Relaxed structures from a DFT study of B2H6 adsorbed on AlN(0001), with NH2 on three in four of the top Al atoms and NH3 on the rest

They can include metastable forms and reference structures, such as a clean host or a free molecule. Learned potentials proposed many of the starting structures, and made any amorphous part.

A slab (Al48B2H42N60), relaxed in r2SCAN+rVV10 with the first 57 atoms held:
152
Lattice="10.7517 0 0 -5.3759 9.3113 0 0 0 33" pbc="T T F"
H 1.787 0.009 5
H -0.886 1.552 5
H 1.786 3.095 5
H 7.163 3.113 5
H 4.49 4.656 5
H 1.787 6.216 5
H 7.163 6.199 5
H -0.885 7.759 5
H 1.787 9.303 5
N 7.169 0.002 6.022
N 4.48 1.552 6.023
N 9.854 1.552 6.022
N 1.793 3.106 6.022
N 7.169 3.103 6.022
N -0.896 4.656 6.023
N 4.478 4.656 6.022
N -3.583 6.209 6.023
N 1.793 6.206 6.022
N -0.897 7.76 6.023
N 4.48 7.759 6.023
N -3.583 9.31 6.023
Al 3.621 0.063 6.587
Al 0.896 1.552 6.617
Al 6.199 1.552 6.587
Al 3.62 3.041 6.587
Al -1.755 3.167 6.587
Al 0.823 4.656 6.587
Al 6.272 4.656 6.617
Al -1.755 6.144 6.587
Al 3.62 6.271 6.587
Al 0.896 7.76 6.617
Al 6.199 7.759 6.587
Al 3.621 9.248 6.587
N 3.584 0 8.482
N 8.96 0 8.482
N 0.896 1.552 8.482
N 6.272 1.552 8.482
N -1.792 3.104 8.482
N 3.584 3.104 8.482
N 0.896 4.656 8.482
N 6.272 4.656 8.482
N -1.792 6.207 8.482
N 3.584 6.207 8.482
N -4.48 7.759 8.482
N 0.896 7.759 8.482
Al 1.792 0 9.07
Al 7.168 0 9.07
Al -0.896 1.552 9.07
Al 4.48 1.552 9.07
Al 1.792 3.104 9.07
Al 7.168 3.104 9.07
Al -0.896 4.656 9.07
Al 4.48 4.656 9.07
Al -3.584 6.207 9.07
Al 1.792 6.207 9.07
Al -0.896 7.759 9.07
Al 4.48 7.759 9.07
N 1.791 0.007 10.946
N 7.163 6.203 10.946
N -0.889 7.757 10.946
N -0.892 1.549 10.952
N 4.481 1.553 10.957
N 1.786 3.103 10.951
N 7.169 3.108 10.952
N -0.894 4.654 10.958
N 4.483 4.651 10.951
N 1.794 6.213 10.951
N 4.478 7.759 10.958
N 1.787 9.31 10.952
Al 8.953 0.004 11.566
Al 0.895 1.553 11.583
Al 6.278 1.556 11.568
Al 3.575 3.106 11.565
Al 8.96 3.097 11.568
Al 0.903 4.661 11.567
Al 6.271 4.654 11.581
Al -1.797 6.211 11.553
Al 3.585 6.199 11.565
Al -4.473 7.763 11.553
Al 0.898 7.759 11.583
Al -1.792 9.304 11.553
N 3.563 3.097 13.448
N -1.804 6.212 13.429
N 3.597 6.193 13.45
N -4.47 7.768 13.428
N -1.789 9.298 13.428
N 0.896 1.553 13.462
N 6.275 1.564 13.452
N -1.783 3.096 13.452
N 0.903 4.675 13.452
N 6.27 4.655 13.46
N 0.898 7.759 13.462
N 3.572 9.309 13.451
Al 4.474 1.544 13.971
Al -0.898 4.665 13.971
Al 4.488 7.759 13.966
Al 1.802 0.004 14.065
Al 7.155 0.005 14.09
Al 9.858 1.538 14.09
Al 1.769 3.11 14.085
Al 7.178 3.114 14.089
Al 4.483 4.629 14.077
Al 1.81 6.225 14.086
Al 7.159 6.214 14.059
Al -0.896 7.75 14.065
N 1.879 0.103 15.924
N 7.008 0.059 15.934
N 9.893 1.387 15.934
N 4.42 1.472 15.902
N 1.586 3.168 15.928
N 7.303 3.221 15.934
N 4.551 4.443 15.918
N -0.923 4.747 15.903
N 7.055 6.219 15.926
N 1.954 6.364 15.927
N -0.847 7.638 15.925
N 4.586 7.759 15.895
H 1.03 0.563 16.248
H 5.208 0.891 16.217
H 3.516 1.029 16.174
H -1.814 4.352 16.227
H 7.117 5.241 16.214
H -0.856 5.751 16.178
H 5.422 7.204 16.168
H -0.018 8.141 16.239
H 4.698 8.733 16.205
H 4.512 2.423 16.268
H -0.14 4.193 16.262
H 3.722 7.364 16.275
H 7.179 0.924 16.424
H 9.063 1.103 16.434
H 7.975 2.641 16.414
H 1.812 4.036 16.393
H 3.708 4.235 16.433
H 5.106 5.1 16.45
H 2.607 5.764 16.411
H -2.902 6.655 16.381
H -1.607 8.101 16.41
H -3.497 8.53 16.418
H -0.342 2.075 16.465
H 1.896 2.396 16.503
H 6.45 3.295 16.473
H 1.136 6.492 16.508
H 1.98 8.585 16.469
H 5.884 6.083 18.221
H -4.616 8.044 18.739
H 3.937 6.182 18.824
B 6.348 6.933 19.108
B 5.015 5.806 19.165
H -3.318 6.578 19.438
H 5.197 4.688 19.527
H 5.493 6.625 20.07

A slab (Al48B2H42N60), relaxed in r2SCAN+rVV10 with the first 57 atoms held:
152
Lattice="10.7517 0 0 -5.3759 9.3113 0 0 0 33" pbc="T T F"
H 1.787 0.009 5
H -0.886 1.552 5
H 1.786 3.095 5
H 7.163 3.113 5
H 4.49 4.656 5
H 1.787 6.216 5
H 7.163 6.199 5
H -0.885 7.759 5
H 1.787 9.303 5
N 7.169 0.002 6.022
N 4.48 1.552 6.023
N 9.854 1.552 6.022
N 1.793 3.106 6.022
N 7.169 3.103 6.022
N -0.896 4.656 6.023
N 4.478 4.656 6.022
N -3.583 6.209 6.023
N 1.793 6.206 6.022
N -0.897 7.76 6.023
N 4.48 7.759 6.023
N -3.583 9.31 6.023
Al 3.621 0.063 6.587
Al 0.896 1.552 6.617
Al 6.199 1.552 6.587
Al 3.62 3.041 6.587
Al -1.755 3.167 6.587
Al 0.823 4.656 6.587
Al 6.272 4.656 6.617
Al -1.755 6.144 6.587
Al 3.62 6.271 6.587
Al 0.896 7.76 6.617
Al 6.199 7.759 6.587
Al 3.621 9.248 6.587
N 3.584 0 8.482
N 8.96 0 8.482
N 0.896 1.552 8.482
N 6.272 1.552 8.482
N -1.792 3.104 8.482
N 3.584 3.104 8.482
N 0.896 4.656 8.482
N 6.272 4.656 8.482
N -1.792 6.207 8.482
N 3.584 6.207 8.482
N -4.48 7.759 8.482
N 0.896 7.759 8.482
Al 1.792 0 9.07
Al 7.168 0 9.07
Al -0.896 1.552 9.07
Al 4.48 1.552 9.07
Al 1.792 3.104 9.07
Al 7.168 3.104 9.07
Al -0.896 4.656 9.07
Al 4.48 4.656 9.07
Al -3.584 6.207 9.07
Al 1.792 6.207 9.07
Al -0.896 7.759 9.07
Al 4.48 7.759 9.07
N 1.79 0.007 10.945
N 7.162 6.203 10.945
N -0.89 7.757 10.945
N -0.893 1.549 10.952
N 4.48 1.555 10.957
N 1.787 3.103 10.952
N 7.169 3.109 10.952
N -0.894 4.653 10.957
N 4.483 4.652 10.951
N 1.794 6.212 10.951
N 4.478 7.759 10.958
N 1.788 9.31 10.951
Al 8.954 0.003 11.567
Al 0.895 1.554 11.584
Al 6.278 1.556 11.566
Al 3.576 3.107 11.567
Al 8.96 3.096 11.569
Al 0.903 4.661 11.568
Al 6.271 4.654 11.584
Al -1.799 6.21 11.55
Al 3.586 6.199 11.568
Al -4.473 7.763 11.554
Al 0.898 7.759 11.579
Al -1.793 9.305 11.55
N -1.806 6.209 13.424
N -4.469 7.768 13.429
N -1.79 9.3 13.424
N 0.895 1.554 13.463
N 6.274 1.564 13.45
N -1.783 3.095 13.454
N 3.564 3.1 13.452
N 0.902 4.676 13.453
N 6.27 4.655 13.463
N 3.598 6.194 13.453
N 0.897 7.758 13.456
N 3.573 9.307 13.452
Al 4.474 1.545 13.969
Al -0.899 4.664 13.971
Al -0.9 7.747 14.048
Al 4.491 7.758 13.972
Al 1.802 0.005 14.065
Al 7.154 0.004 14.08
Al 9.857 1.538 14.093
Al 1.768 3.111 14.086
Al 7.178 3.113 14.092
Al 4.486 4.632 14.087
Al 1.81 6.226 14.086
Al 7.16 6.213 14.064
N 1.887 0.106 15.924
N 7.007 0.052 15.93
N 9.898 1.389 15.937
N 4.425 1.479 15.901
N 1.583 3.171 15.929
N 7.298 3.214 15.935
N 4.535 4.446 15.929
N -0.938 4.753 15.903
N 7.045 6.232 15.925
N 1.952 6.369 15.928
N -0.836 7.647 15.908
N 4.595 7.752 15.903
H 1.039 0.568 16.248
H 5.216 0.908 16.224
H 3.523 1.033 16.178
H -1.836 4.367 16.218
H 7.072 5.265 16.245
H -0.862 5.755 16.178
H 5.434 7.192 16.172
H 0 8.176 16.163
H 4.705 8.726 16.214
H 4.514 2.433 16.263
H -0.165 4.194 16.274
H 3.731 7.356 16.282
H 7.204 0.925 16.397
H 7.97 2.648 16.431
H 1.786 4.045 16.393
H 3.68 4.201 16.408
H 2.601 5.759 16.404
H -2.932 6.671 16.408
H -1.589 8.124 16.39
H -3.495 8.53 16.412
H 2.041 8.591 16.439
H 9.078 1.116 16.456
H -0.324 2.078 16.455
H 1.899 2.407 16.511
H 6.448 3.308 16.477
H 5.061 5.091 16.503
H 1.132 6.495 16.508
H 0.298 8.561 18.163
H 5.97 1.108 18.946
H -1.513 8.435 19.096
B 0.889 9.274 19.088
B -0.381 8.077 19.176
H 2.026 8.931 19.169
H -0.094 6.931 19.317
H 0.226 8.781 20.112

A slab (Al48B2H42N60), relaxed in r2SCAN+rVV10 with the first 57 atoms held:
152
Lattice="10.7517 0 0 -5.3759 9.3113 0 0 0 33" pbc="T T F"
H 1.787 0.009 5
H -0.886 1.552 5
H 1.786 3.095 5
H 7.163 3.113 5
H 4.49 4.656 5
H 1.787 6.216 5
H 7.163 6.199 5
H -0.885 7.759 5
H 1.787 9.303 5
N 7.169 0.002 6.022
N 4.48 1.552 6.023
N 9.854 1.552 6.022
N 1.793 3.106 6.022
N 7.169 3.103 6.022
N -0.896 4.656 6.023
N 4.478 4.656 6.022
N -3.583 6.209 6.023
N 1.793 6.206 6.022
N -0.897 7.76 6.023
N 4.48 7.759 6.023
N -3.583 9.31 6.023
Al 3.621 0.063 6.587
Al 0.896 1.552 6.617
Al 6.199 1.552 6.587
Al 3.62 3.041 6.587
Al -1.755 3.167 6.587
Al 0.823 4.656 6.587
Al 6.272 4.656 6.617
Al -1.755 6.144 6.587
Al 3.62 6.271 6.587
Al 0.896 7.76 6.617
Al 6.199 7.759 6.587
Al 3.621 9.248 6.587
N 3.584 0 8.482
N 8.96 0 8.482
N 0.896 1.552 8.482
N 6.272 1.552 8.482
N -1.792 3.104 8.482
N 3.584 3.104 8.482
N 0.896 4.656 8.482
N 6.272 4.656 8.482
N -1.792 6.207 8.482
N 3.584 6.207 8.482
N -4.48 7.759 8.482
N 0.896 7.759 8.482
Al 1.792 0 9.07
Al 7.168 0 9.07
Al -0.896 1.552 9.07
Al 4.48 1.552 9.07
Al 1.792 3.104 9.07
Al 7.168 3.104 9.07
Al -0.896 4.656 9.07
Al 4.48 4.656 9.07
Al -3.584 6.207 9.07
Al 1.792 6.207 9.07
Al -0.896 7.759 9.07
Al 4.48 7.759 9.07
N 1.791 0.007 10.945
N 7.163 6.202 10.945
N -0.889 7.756 10.945
N -0.893 1.549 10.951
N 4.481 1.554 10.957
N 1.787 3.104 10.951
N 7.169 3.108 10.952
N -0.895 4.654 10.958
N 4.484 4.652 10.951
N 1.794 6.213 10.951
N 4.477 7.759 10.957
N 1.787 9.31 10.952
Al 8.953 0.003 11.567
Al 0.895 1.554 11.579
Al 6.278 1.556 11.568
Al 3.576 3.107 11.567
Al 8.96 3.097 11.568
Al 0.902 4.662 11.567
Al 6.271 4.654 11.584
Al -1.798 6.212 11.554
Al 3.585 6.199 11.567
Al -4.474 7.761 11.551
Al 0.898 7.759 11.583
Al -1.791 9.304 11.55
N -1.805 6.212 13.429
N -4.471 7.767 13.425
N -1.786 9.299 13.424
N 0.896 1.553 13.457
N 6.275 1.564 13.453
N -1.782 3.096 13.453
N 3.565 3.099 13.452
N 0.901 4.676 13.451
N 6.271 4.654 13.463
N 3.598 6.193 13.452
N 0.898 7.759 13.463
N 3.572 9.308 13.451
Al 1.805 0.003 14.048
Al 4.474 1.545 13.971
Al -0.899 4.666 13.973
Al 4.489 7.758 13.97
Al 7.155 0.005 14.091
Al 9.859 1.538 14.085
Al 1.768 3.111 14.083
Al 7.179 3.113 14.092
Al 4.485 4.631 14.086
Al 1.809 6.224 14.086
Al 7.159 6.214 14.065
Al -0.897 7.75 14.065
N 1.855 0.104 15.91
N 7.007 0.057 15.934
N 9.897 1.386 15.934
N 4.418 1.467 15.903
N 1.575 3.163 15.923
N 7.291 3.22 15.936
N 4.527 4.44 15.928
N -0.945 4.757 15.904
N 7.03 6.235 15.925
N 1.947 6.361 15.929
N -0.856 7.642 15.925
N 4.571 7.746 15.903
H 0.971 0.552 16.16
H 5.202 0.882 16.216
H 3.515 1.032 16.182
H -1.844 4.367 16.215
H 7.053 5.269 16.246
H -0.879 5.763 16.174
H 5.407 7.186 16.177
H -0.032 8.148 16.246
H 4.671 8.715 16.227
H 4.516 2.415 16.274
H -0.171 4.206 16.283
H 3.699 7.345 16.26
H 7.168 0.923 16.427
H 9.05 1.118 16.415
H -0.38 2.122 16.443
H 7.944 2.647 16.448
H 1.775 4.029 16.402
H 3.67 4.177 16.394
H 2.584 5.739 16.405
H -2.945 6.669 16.409
H -1.623 8.094 16.408
H -3.554 8.522 16.387
H 1.884 2.392 16.499
H 6.432 3.327 16.46
H 5.033 5.093 16.511
H 1.124 6.492 16.502
H 1.974 8.585 16.474
H 0.889 0.94 18.183
H 2.67 1.732 18.808
H -0.099 2.518 19.012
B 1.86 0.898 19.064
B 0.184 1.376 19.195
H -3.209 9.075 19.246
H 10.107 0.562 19.454
H 1.137 1.307 20.094

A slab (Al48B2H42N60), relaxed in r2SCAN+rVV10 with the first 57 atoms held:
152
Lattice="10.7517 0 0 -5.3759 9.3113 0 0 0 33" pbc="T T F"
H 1.787 0.009 5
H -0.886 1.552 5
H 1.786 3.095 5
H 7.163 3.113 5
H 4.49 4.656 5
H 1.787 6.216 5
H 7.163 6.199 5
H -0.885 7.759 5
H 1.787 9.303 5
N 7.169 0.002 6.022
N 4.48 1.552 6.023
N 9.854 1.552 6.022
N 1.793 3.106 6.022
N 7.169 3.103 6.022
N -0.896 4.656 6.023
N 4.478 4.656 6.022
N -3.583 6.209 6.023
N 1.793 6.206 6.022
N -0.897 7.76 6.023
N 4.48 7.759 6.023
N -3.583 9.31 6.023
Al 3.621 0.063 6.587
Al 0.896 1.552 6.617
Al 6.199 1.552 6.587
Al 3.62 3.041 6.587
Al -1.755 3.167 6.587
Al 0.823 4.656 6.587
Al 6.272 4.656 6.617
Al -1.755 6.144 6.587
Al 3.62 6.271 6.587
Al 0.896 7.76 6.617
Al 6.199 7.759 6.587
Al 3.621 9.248 6.587
N 3.584 0 8.482
N 8.96 0 8.482
N 0.896 1.552 8.482
N 6.272 1.552 8.482
N -1.792 3.104 8.482
N 3.584 3.104 8.482
N 0.896 4.656 8.482
N 6.272 4.656 8.482
N -1.792 6.207 8.482
N 3.584 6.207 8.482
N -4.48 7.759 8.482
N 0.896 7.759 8.482
Al 1.792 0 9.07
Al 7.168 0 9.07
Al -0.896 1.552 9.07
Al 4.48 1.552 9.07
Al 1.792 3.104 9.07
Al 7.168 3.104 9.07
Al -0.896 4.656 9.07
Al 4.48 4.656 9.07
Al -3.584 6.207 9.07
Al 1.792 6.207 9.07
Al -0.896 7.759 9.07
Al 4.48 7.759 9.07
N 1.791 0.006 10.946
N 7.162 6.202 10.946
N -0.889 7.756 10.946
N -0.893 1.549 10.951
N 4.481 1.554 10.957
N 1.787 3.103 10.951
N 7.169 3.108 10.952
N -0.895 4.654 10.957
N 4.484 4.652 10.951
N 1.794 6.213 10.951
N 4.477 7.759 10.958
N 1.788 9.31 10.952
Al 8.954 0.003 11.568
Al 0.894 1.554 11.58
Al 6.278 1.556 11.568
Al 3.576 3.107 11.565
Al 8.96 3.097 11.568
Al 0.902 4.662 11.565
Al 6.271 4.654 11.583
Al -1.798 6.212 11.554
Al 3.585 6.199 11.567
Al -4.474 7.761 11.552
Al 0.898 7.759 11.584
Al -1.792 9.304 11.552
N 3.565 3.099 13.45
N 0.9 4.677 13.449
N -1.804 6.212 13.429
N -4.471 7.767 13.427
N -1.788 9.299 13.426
N 0.895 1.554 13.457
N 6.275 1.563 13.452
N -1.783 3.095 13.453
N 6.27 4.654 13.462
N 3.597 6.192 13.453
N 0.897 7.759 13.463
N 3.573 9.307 13.453
Al 4.474 1.544 13.969
Al -0.9 4.665 13.972
Al 4.489 7.757 13.972
Al 1.802 0.004 14.053
Al 7.155 0.004 14.091
Al 9.859 1.538 14.089
Al 1.767 3.114 14.076
Al 7.179 3.113 14.091
Al 4.486 4.63 14.086
Al 1.809 6.224 14.086
Al 7.16 6.213 14.065
Al -0.898 7.749 14.066
N 1.854 0.094 15.917
N 7.007 0.054 15.934
N 9.894 1.38 15.934
N 4.425 1.462 15.902
N 1.577 3.15 15.917
N 7.3 3.213 15.934
N 4.534 4.435 15.928
N -0.936 4.75 15.904
N 7.035 6.226 15.925
N 1.947 6.356 15.929
N -0.852 7.637 15.926
N 4.572 7.737 15.904
H 0.971 0.527 16.192
H 5.215 0.881 16.211
H 3.527 1.018 16.179
H -1.834 4.36 16.218
H 7.06 5.257 16.24
H -0.868 5.755 16.176
H 5.407 7.175 16.178
H -0.029 8.145 16.247
H 4.676 8.704 16.23
H 4.517 2.412 16.273
H -0.161 4.195 16.275
H 3.7 7.336 16.261
H 7.181 0.915 16.429
H 9.06 1.09 16.423
H 1.896 2.352 16.448
H 7.968 2.636 16.423
H 1.807 3.993 16.423
H 3.682 4.182 16.407
H 2.582 5.729 16.402
H -2.941 6.658 16.414
H -1.618 8.078 16.419
H -3.543 8.501 16.375
H -0.359 2.079 16.47
H 6.448 3.303 16.472
H 5.055 5.081 16.506
H 1.123 6.482 16.502
H 1.971 8.575 16.468
H 1.895 1.165 18.203
H 3.408 0.046 18.995
B 2.25 0.293 19.115
B 1.756 1.965 19.232
H 2.59 2.813 19.179
H -3.948 8.747 19.162
H 0.604 2.233 19.349
H 2.082 1.094 20.157
